Relaxed crystal structures

Si5O(AsO4)6 (R-3), relaxed in r2SCAN+rVV10:
{"group": "R-3", "cell": {"a": 8.021, "c": 25.129}, "sites": [["Si", "3a", 0, 0, 0], ["Si", "6c", 0, 0, 0.1798], ["Si", "6c", 0, 0, 0.4361], ["As", "18f", 0.2826, 0.2603, 0.0935], ["O", "3b", 0, 0, 0.5], ["O", "18f", 0.2121, 0.1285, 0.0384], ["O", "18f", 0.1079, 0.2119, 0.1386], ["O", "18f", 0.3682, 0.4985, 0.0781], ["O", "18f", 0.4623, 0.2308, 0.1138]]}

SiBAsO6 (C2), relaxed in r2SCAN+rVV10:
{"group": "I2", "cell": {"a": 13.589, "b": 6.956, "c": 4.553, "beta": 89.65}, "sites": [["Si", "2a", 0, 0, 0], ["Si", "2b", 0, 0.2676, 0.5], ["As", "4c", 0.1761, 0.5375, 0.4976], ["B", "4c", 0.1643, 0.7774, -0.008], ["O", "4c", 0.0488, 0.1402, 0.2461], ["O", "4c", 0.0877, 0.878, 0.8511], ["O", "4c", 0.0844, 0.4026, 0.6525], ["O", "4c", 0.2636, 0.3981, 0.3463], ["O", "4c", 0.2242, 0.6651, 0.7754], ["O", "4c", 0.1191, 0.6519, 0.2216]]}

SiBAsO6 (C2), relaxed in r2SCAN:
{"group": "I2", "cell": {"a": 13.775, "b": 6.961, "c": 4.614, "beta": 89.68}, "sites": [["Si", "2a", 0, 0, 0], ["Si", "2b", 0, 0.2675, 0.5], ["As", "4c", 0.176, 0.537, 0.4963], ["B", "4c", 0.1641, 0.7773, -0.0093], ["O", "4c", 0.046, 0.1402, 0.2463], ["O", "4c", 0.0874, 0.8779, 0.8586], ["O", "4c", 0.0847, 0.4023, 0.6441], ["O", "4c", 0.2637, 0.398, 0.3536], ["O", "4c", 0.2217, 0.6662, 0.7716], ["O", "4c", 0.1216, 0.6499, 0.2193]]}

SiBAsO6 (P212121), relaxed in r2SCAN+rVV10:
{"group": "P2_12_12_1", "cell": {"a": 13.597, "b": 6.956, "c": 4.547}, "sites": [["Si", "4a", 0.7561, 0.8665, 0.981], ["As", "4a", 0.9235, 0.3909, 0.4965], ["B", "4a", 0.917, 0.6315, 0.9908], ["O", "4a", 0.7985, 0.0123, 0.2263], ["O", "4a", 0.8421, 0.7372, 0.8458], ["O", "4a", 0.8301, 0.2611, 0.6473], ["O", "4a", 0.0101, 0.2488, 0.3463], ["O", "4a", 0.9745, 0.5161, 0.7742], ["O", "4a", 0.8691, 0.5092, 0.218]]}

SiBAsO6 (P21), relaxed in r2SCAN+rVV10:
{"group": "P2_1", "cell": {"a": 13.609, "b": 6.953, "c": 4.543, "beta": 89.76}, "sites": [["Si", "2a", 0.095, 0, 0.7418], ["Si", "2a", 0.0845, 0.2637, 0.2355], ["As", "2a", 0.2616, 0.5273, 0.2487], ["As", "2a", 0.4186, 0.0194, 0.7507], ["B", "2a", 0.2559, 0.7684, 0.7426], ["B", "2a", 0.42, 0.2646, 0.2504], ["O", "2a", 0.1412, 0.1461, 0.9822], ["O", "2a", 0.0423, 0.1242, 0.4866], ["O", "2a", 0.0063, 0.8821, 0.9], ["O", "2a", 0.1804, 0.8712, 0.5988], ["O", "2a", 0.1662, 0.4023, 0.3989], ["O", "2a", 0.3459, 0.3802, 0.0953], ["O", "2a", 0.3281, 0.8875, 0.9043], ["O", "2a", 0.3134, 0.6514, 0.5254], ["O", "2a", 0.2081, 0.6459, 0.9705], ["O", "2a", 0.3683, 0.149, 0.4745], ["O", "2a", 0.4711, 0.1489, 0.0242], ["O", "2a", 0.5074, 0.8825, 0.5951]]}

AlSiO2(AsO4) (P212121), relaxed in r2SCAN+rVV10:
{"group": "P2_12_12_1", "cell": {"a": 14.853, "b": 7.497, "c": 4.913}, "sites": [["Si", "4a", 0.753, 0.8816, -0.01], ["As", "4a", 0.9155, 0.3518, 0.4833], ["Al", "4a", 0.9124, 0.6112, -0.0116], ["O", "4a", 0.7885, 0.0041, 0.2397], ["O", "4a", 0.8292, 0.7518, 0.8827], ["O", "4a", 0.833, 0.2271, 0.6304], ["O", "4a", 0.9956, 0.2193, 0.3576], ["O", "4a", 0.9589, 0.4816, 0.7257], ["O", "4a", 0.8667, 0.4684, 0.2356]]}
